Relaxed structures from a DFT study of these cases:
- the etch step (*Si)2(*SiF)GeF + H(g) → (*Si)2GeHF + *SiF• (H• breaking the Ge-Si dimer bond, from the Ge side) on Si0.5Ge0.5(100)-(2×1), with one F on each dimer atom
- the etch step H(g) → H (on its neighbour Si), with the surface's Ge-Si parted (the first reaction of H• near the Ge-Si dimer bond of (*Si)2(*SiF)GeF) on Si0.5Ge0.5(100)-(2×1), with one F on each dimer atom

They can include metastable forms and reference structures, such as a clean host or a free molecule. Learned potentials proposed many of the starting structures, and made any amorphous part.

A slab (F8Ge28H17Si28, net moment 1 μB), relaxed in r2SCAN+rVV10 with the first 32 atoms held:
81
Lattice="11.0667 0 0 0 11.0667 0 0 0 25" pbc="T T F"
H 3.598 0.842 6.015
H 9.121 0.841 6.006
H 4.704 1.916 6.021
H 10.257 1.954 6.036
H 0.807 3.582 6.037
H 6.372 3.599 6.017
H 1.93 4.685 6.029
H 7.483 4.721 6.046
H 9.133 6.326 6.044
H 3.584 6.371 6
H 4.724 7.488 6.036
H 10.237 7.505 6.044
H 0.831 9.102 6.049
H 6.342 9.119 6.042
H 1.928 10.234 6.017
H 7.467 10.225 6.018
Ge 2.767 0 6.959
Ge 8.3 0 6.959
Si 0 2.767 6.959
Ge 5.533 2.767 6.959
Ge 2.767 5.533 6.959
Si 8.3 5.533 6.959
Si 0 8.3 6.959
Si 5.533 8.3 6.959
Si 1.383 1.383 8.343
Ge 6.917 1.383 8.343
Si 4.15 4.15 8.343
Ge 9.683 4.15 8.343
Si 1.383 6.917 8.343
Si 6.917 6.917 8.343
Ge 4.15 9.683 8.343
Ge 9.683 9.683 8.343
Si 2.731 2.801 9.674
Si 0.05 5.514 9.701
Ge 5.544 5.526 9.722
Ge 2.74 8.286 9.739
Si 8.257 8.305 9.688
Si 5.546 11.051 9.719
Ge 0.003 0.034 9.761
Ge 8.322 2.753 9.784
Ge 4.119 1.388 11.007
Ge 9.665 6.902 10.99
Si 1.371 4.127 11.118
Si 6.941 4.17 11.094
Si 1.387 9.691 11.088
Si 9.704 1.396 11.192
Ge 4.163 6.927 11.184
Ge 6.907 9.668 11.163
Ge 5.545 2.774 12.409
Si 8.308 5.555 12.396
Ge 11.038 8.301 12.411
Si 2.771 11.047 12.387
Si 0.034 2.743 12.526
Ge 8.342 0.01 12.609
Ge 2.75 5.491 12.571
Si 5.527 8.298 12.608
Si 1.423 1.302 13.809
Ge 9.658 4.183 13.84
Si 6.954 6.844 13.831
Si 4.123 9.763 13.85
Ge 1.335 6.96 13.929
Si 9.771 9.654 13.907
Ge 6.835 1.388 13.967
Ge 4.204 4.112 13.96
Ge 3.263 2.168 15.088
Ge 7.757 3.324 15.116
Si 6.04 5.099 15.12
Ge 2.26 8.898 15.083
Si 0.49 10.624 15.082
Si 5.006 0.431 15.154
Si 10.734 5.829 15.168
Ge 8.245 8.336 15.19
F 6.976 9.579 15.446
F 0.199 5.245 16.552
F 5.715 5.55 16.616
H 8.601 7.925 16.616
F 0.117 11.038 16.578
F 5.237 0.127 16.696
F 2.748 2.562 16.707
F 2.692 8.5 16.726
F 8.242 2.99 16.758
